Relaxed structures: Fdd2 Sr3As4(110) on I-42m Ag2ZnSnS4(110)

2 cells of Sr3As4(110) on 3 of Ag2ZnSnS4(110), with [001] along [001]; the film is strained by +1.5% and −0.6% in the plane and −0.1% along its normal. The learned potential PET-MAD placed the film on the substrate, for up to three pairs of terminations. DFT then relaxed up to 6 Å on each side of the interface, with the rest of the substrate held and the rest of the film rigid, and the same atoms of each slab alone.

The interface (36 Ag, 64 As, 72 S, 18 Sn, 48 Sr and 18 Zn atoms), relaxed in r2SCAN+rVV10:
256
Lattice="-10.2614 6.5093 0 -1.0629 -13.0185 0 0 0 60.48" pbc="T T F"
S -3.169 -7.412 6.99
S -6.235 -0.902 6.99
S -9.301 5.607 6.99
Ag -8.213 -7.285 7.849
Ag -1.017 -7.285 7.849
Ag -4.084 -0.776 7.849
S -1.19 -10.62 8.841
S -4.257 -4.11 8.841
S -7.323 2.399 8.841
Sn -11.202 -6.532 8.98
Sn -4.007 -6.532 8.98
Sn -7.073 -0.023 8.98
S -6.284 -7.493 9.171
S -9.35 -0.983 9.171
S -2.155 -0.983 9.171
Zn -9.543 -3.219 9.609
Zn -2.348 -3.219 9.609
Zn -5.414 3.29 9.609
Ag -2.4 -9.751 10.868
Ag -5.467 -3.241 10.868
Ag -8.533 3.268 10.868
Ag -7.796 -6.585 11.037
Ag -0.6 -6.585 11.037
Ag -3.667 -0.076 11.037
S -4.935 -10.538 11.06
S -3.01 -7.283 11.096
S -8.001 -4.029 11.06
S -0.806 -4.029 11.06
S -6.076 -0.774 11.096
S -9.142 5.736 11.096
S -1.238 -10.683 12.986
S -6.317 -7.346 12.986
Zn -4.129 -6.509 12.986
S -4.304 -4.174 12.986
Sn -9.26 -3.255 12.986
Sn -2.064 -3.255 12.986
S -9.383 -0.837 12.986
S -2.188 -0.837 12.986
Zn -7.195 0 12.986
Zn 0 0 12.986
S -7.37 2.336 12.986
Sn -5.131 3.255 12.986
Ag -2.596 -9.764 14.913
S -2.948 -7.258 14.865
Ag -7.727 -6.509 14.913
Ag -0.531 -6.509 14.913
Ag -5.662 -3.255 14.913
S -6.014 -0.749 14.865
Ag -3.598 0 14.913
Ag -8.728 3.255 14.913
S -9.08 5.76 14.865
S -8.079 -4.004 14.962
S -0.883 -4.004 14.962
S -3.95 2.505 14.962
S -1.186 -10.601 16.841
S -6.369 -7.428 16.841
Sn -4.129 -6.509 16.841
S -4.252 -4.092 16.841
Zn -9.26 -3.255 16.841
Zn -2.064 -3.255 16.841
S -9.435 -0.919 16.841
S -2.239 -0.919 16.841
Sn -7.195 0 16.841
Sn 0 0 16.841
S -7.318 2.418 16.841
Zn -5.131 3.255 16.841
S -8.079 -4.004 18.719
S -0.883 -4.004 18.719
S -3.95 2.505 18.719
Ag -2.596 -9.764 18.768
S -2.948 -7.258 18.816
Ag -7.727 -6.509 18.768
Ag -0.531 -6.509 18.768
Ag -5.662 -3.255 18.768
S -6.014 -0.749 18.816
Ag -3.598 0 18.768
Ag -8.728 3.255 18.768
S -9.08 5.76 18.816
S -1.238 -10.683 20.695
S -6.317 -7.346 20.695
Zn -4.129 -6.509 20.695
S -4.304 -4.174 20.695
Sn -9.26 -3.255 20.695
Sn -2.064 -3.255 20.695
S -9.383 -0.837 20.695
S -2.188 -0.837 20.695
Zn -7.195 0 20.695
Zn 0 0 20.695
S -7.37 2.336 20.695
Sn -5.131 3.255 20.695
Ag -2.596 -9.764 22.622
S -2.948 -7.258 22.573
Ag -7.727 -6.509 22.622
Ag -0.531 -6.509 22.622
Ag -5.662 -3.255 22.622
S -6.014 -0.749 22.573
Ag -3.598 0 22.622
Ag -8.728 3.255 22.622
S -9.08 5.76 22.573
S -8.079 -4.004 22.67
S -0.883 -4.004 22.67
S -3.95 2.505 22.67
S -1.186 -10.601 24.549
S -6.369 -7.428 24.549
Sn -4.129 -6.509 24.549
S -4.252 -4.092 24.549
Zn -9.26 -3.255 24.549
Zn -2.064 -3.255 24.549
S -9.435 -0.919 24.549
S -2.239 -0.919 24.549
Sn -7.195 0 24.549
Sn 0 0 24.549
S -7.318 2.418 24.549
Zn -5.131 3.255 24.549
S -8.053 -4.243 26.219
S -4.876 -10.549 26.317
Ag -5.806 -3.09 26.305
S -2.85 -7.271 26.391
S -10.114 -7.26 26.518
Ag -10.667 0.191 26.497
Ag -2.462 -9.758 26.578
S -0.926 -3.876 26.601
S -6.031 -0.62 26.608
Ag -3.548 -0.068 26.551
Ag -8.679 3.097 26.639
Ag -7.496 -6.714 26.749
Zn -0.429 0.09 27.827
Zn -4.007 -6.344 28.181
Sn -9.212 -3.588 28.223
Sn -5.833 -9.708 28.338
S -4.566 -4.054 28.312
S -9.298 -1.168 28.251
S -2.299 -0.874 28.539
S -1.32 -10.741 28.591
Zn -7.214 0.076 28.558
S -7.066 2.553 28.597
S -6.04 -7.346 28.696
Sn -2.179 -3.583 28.77
S -2.002 -6.125 29.412
S -8.224 -4.843 29.953
S -4.618 -10.295 30.433
Ag -5.676 -4.589 30.43
Ag -2.335 -8.981 30.456
Ag -10.25 -0.766 30.58
As -7.727 0.226 31.02
Sr -1.803 0.44 31.126
As -2.172 -2.607 31.25
Sr -6.373 2.93 31.615
Sr -8.095 -2.761 31.9
Sr -3.059 -5.854 31.995
As -5.773 -7.427 32.624
As -0.972 -8.336 32.725
As -10.848 -4.339 32.651
As -6.124 -0.263 32.802
As -0.844 -3.59 32.921
As -5.952 -4.936 32.956
Sr -3.554 -9.666 33.736
Sr -8.607 -6.416 33.693
Sr -4.083 -2.458 33.722
Sr -9.2 0.729 33.706
As -2.671 0.353 34.363
As -7.764 3.612 34.412
As -1.359 -12.007 34.684
As -6.438 -8.748 34.65
As -2.048 -4.879 34.739
As -7.178 -1.597 34.681
Sr -4.891 -6.113 35.64
Sr -10.068 -2.87 35.58
Sr -0.564 -2.029 35.58
Sr -5.691 1.207 35.584
As -3.228 -3.562 36.495
As -8.38 -0.351 36.487
As -2.743 -8.452 36.586
As -7.874 -5.197 36.586
Sr -2.966 -11.543 37.44
Sr -8.097 -8.288 37.44
Sr -1.177 -5.87 37.478
Sr -6.308 -2.616 37.478
As -1.159 -8.993 38.416
As -6.29 -5.739 38.416
As -4.508 -0.101 38.365
As -4.886 2.345 38.407
As -9.638 3.153 38.365
As -10.017 5.6 38.407
Sr -4.181 -8.086 39.371
Sr -9.312 -4.832 39.371
Sr -2.369 -2.389 39.369
Sr -7.5 0.866 39.369
As -2.065 -10.417 40.326
As -7.196 -7.162 40.326
As -2.599 -5.367 40.335
As -7.73 -2.112 40.335
As -5.352 -1.416 40.374
As -10.483 1.838 40.374
Sr -5.673 -4.446 41.305
Sr -10.804 -1.191 41.305
Sr -3.836 1.271 41.261
Sr -8.966 4.525 41.261
As -3.238 -9.228 42.16
As -8.369 -5.973 42.16
As -1.646 -1.05 42.298
As -6.777 2.205 42.298
Sr -1.142 -11.487 43.19
Sr -6.273 -8.233 43.19
Sr -1.869 -4.142 43.151
Sr -6.999 -0.887 43.151
As -4.473 -5.718 44.077
As -4.851 -3.272 44.118
As -9.604 -2.464 44.077
As -9.982 -0.017 44.118
As -5.193 1.663 44.128
As -10.323 4.918 44.128
Sr -2.334 -8.006 45.081
Sr -7.465 -4.751 45.081
Sr -3.083 -0.685 45.082
Sr -8.214 2.57 45.082
As -2.565 -10.984 46.046
As -7.695 -7.729 46.046
As -0.968 -3.015 46.038
As -6.098 0.24 46.038
As -5.318 -7.033 46.086
As -10.448 -3.779 46.086
Sr -5.638 -10.063 47.017
Sr -10.769 -6.809 47.017
Sr -3.801 -4.346 46.972
Sr -8.932 -1.092 46.972
As -2.141 -1.826 47.871
As -7.271 1.429 47.871
As -1.611 -6.667 48.01
As -6.742 -3.412 48.01
Sr -1.829 -9.741 48.847
Sr -6.96 -6.486 48.847
Sr -5.188 -0.836 48.905
Sr -10.319 2.418 48.905
As -5.124 -3.984 49.801
As -10.255 -0.729 49.801
As -3.366 1.662 49.806
As -8.497 4.917 49.806
As -4.921 -8.905 49.968
As -10.051 -5.65 49.968
Sr -1.313 -0.727 50.64
Sr -6.444 2.528 50.64
Sr -2.968 -6.295 50.817
Sr -8.099 -3.04 50.817
As -0.748 -8.729 51.723
As -5.878 -5.474 51.723
As -1.373 -3.579 51.819
As -6.504 -0.325 51.819
As -4.176 0.502 51.927
As -9.307 3.756 51.927
Sr -3.591 -9.835 52.527
Sr -8.722 -6.58 52.527
Sr -4.558 -2.682 52.644
Sr -9.689 0.573 52.644
As -1.906 -7.531 53.501
As -7.036 -4.276 53.501

The strained slab of Fdd2 Sr3As4(110) alone (64 As and 48 Sr atoms), relaxed in r2SCAN+rVV10:
112
Lattice="-10.2614 6.5093 0 -1.0629 -13.0185 0 0 0 35.84" pbc="T T F"
As -2.638 -2.956 6.655
As -7.768 0.299 6.655
Sr -3.003 -5.883 7.499
Sr -8.133 -2.628 7.499
Sr -1.269 -0.469 7.606
Sr -6.399 2.785 7.607
As -5.73 -7.585 8.212
As -10.861 -4.33 8.211
As -0.825 -8.382 8.307
As -5.955 -5.127 8.307
As -1.051 -3.513 8.394
As -6.182 -0.259 8.394
Sr -4.185 -2.544 9.348
Sr -9.316 0.711 9.348
Sr -3.38 -9.667 9.483
Sr -8.511 -6.412 9.483
As -2.648 0.336 10.182
As -7.778 3.59 10.183
As -1.289 -12.076 10.334
As -6.42 -8.821 10.335
As -2.074 -4.788 10.362
As -7.205 -1.534 10.362
Sr -4.928 -6.103 11.224
Sr -10.059 -2.848 11.224
Sr -0.588 -2.113 11.29
Sr -5.719 1.141 11.29
As -3.304 -3.605 12.2
As -8.434 -0.35 12.2
As -2.749 -8.454 12.272
As -7.88 -5.2 12.272
Sr -2.972 -11.546 13.125
Sr -8.103 -8.291 13.125
Sr -1.183 -5.873 13.164
Sr -6.313 -2.618 13.164
As -1.165 -8.996 14.102
As -6.296 -5.741 14.102
As -4.514 -0.104 14.05
As -4.892 2.342 14.092
As -9.644 3.151 14.05
As -10.022 5.597 14.092
Sr -4.187 -8.089 15.056
Sr -9.318 -4.834 15.056
Sr -2.375 -2.392 15.055
Sr -7.505 0.863 15.055
As -2.071 -10.419 16.012
As -7.202 -7.165 16.012
As -2.605 -5.37 16.02
As -7.736 -2.115 16.02
As -5.358 -1.419 16.06
As -10.489 1.836 16.06
Sr -3.842 1.268 16.946
Sr -8.972 4.523 16.946
Sr -5.679 -4.449 16.991
Sr -10.809 -1.194 16.991
As -3.244 -9.23 17.845
As -8.375 -5.976 17.845
As -1.652 -1.053 17.984
As -6.783 2.202 17.984
Sr -1.875 -4.144 18.837
Sr -7.005 -0.89 18.837
Sr -1.148 -11.49 18.876
Sr -6.279 -8.235 18.876
As -4.479 -5.721 19.762
As -4.857 -3.275 19.804
As -9.61 -2.466 19.762
As -9.988 -0.02 19.804
As -5.198 1.66 19.814
As -10.329 4.915 19.814
Sr -2.34 -8.008 20.766
Sr -7.471 -4.754 20.766
Sr -3.089 -0.688 20.768
Sr -8.22 2.567 20.768
As -2.571 -10.987 21.732
As -7.701 -7.732 21.732
As -0.974 -3.018 21.724
As -6.104 0.237 21.724
As -5.323 -7.036 21.772
As -10.454 -3.781 21.772
Sr -5.644 -10.066 22.702
Sr -10.775 -6.811 22.702
Sr -3.807 -4.349 22.658
Sr -8.938 -1.095 22.658
As -2.147 -1.829 23.557
As -7.277 1.426 23.557
As -1.617 -6.67 23.696
As -6.748 -3.415 23.696
Sr -1.835 -9.743 24.533
Sr -6.966 -6.489 24.533
Sr -5.194 -0.839 24.59
Sr -10.325 2.416 24.59
As -5.13 -3.986 25.487
As -10.26 -0.732 25.487
As -3.372 1.659 25.492
As -8.502 4.914 25.492
As -4.927 -8.908 25.653
As -10.057 -5.653 25.653
Sr -1.319 -0.73 26.326
Sr -6.45 2.525 26.326
Sr -2.974 -6.297 26.503
Sr -8.104 -3.043 26.503
As -0.753 -8.732 27.409
As -5.884 -5.477 27.409
As -1.379 -3.582 27.505
As -6.51 -0.328 27.505
As -4.182 0.499 27.613
As -9.313 3.754 27.613
Sr -3.597 -9.837 28.213
Sr -8.728 -6.582 28.213
Sr -4.564 -2.684 28.33
Sr -9.694 0.57 28.33
As -1.911 -7.534 29.187
As -7.042 -4.279 29.187
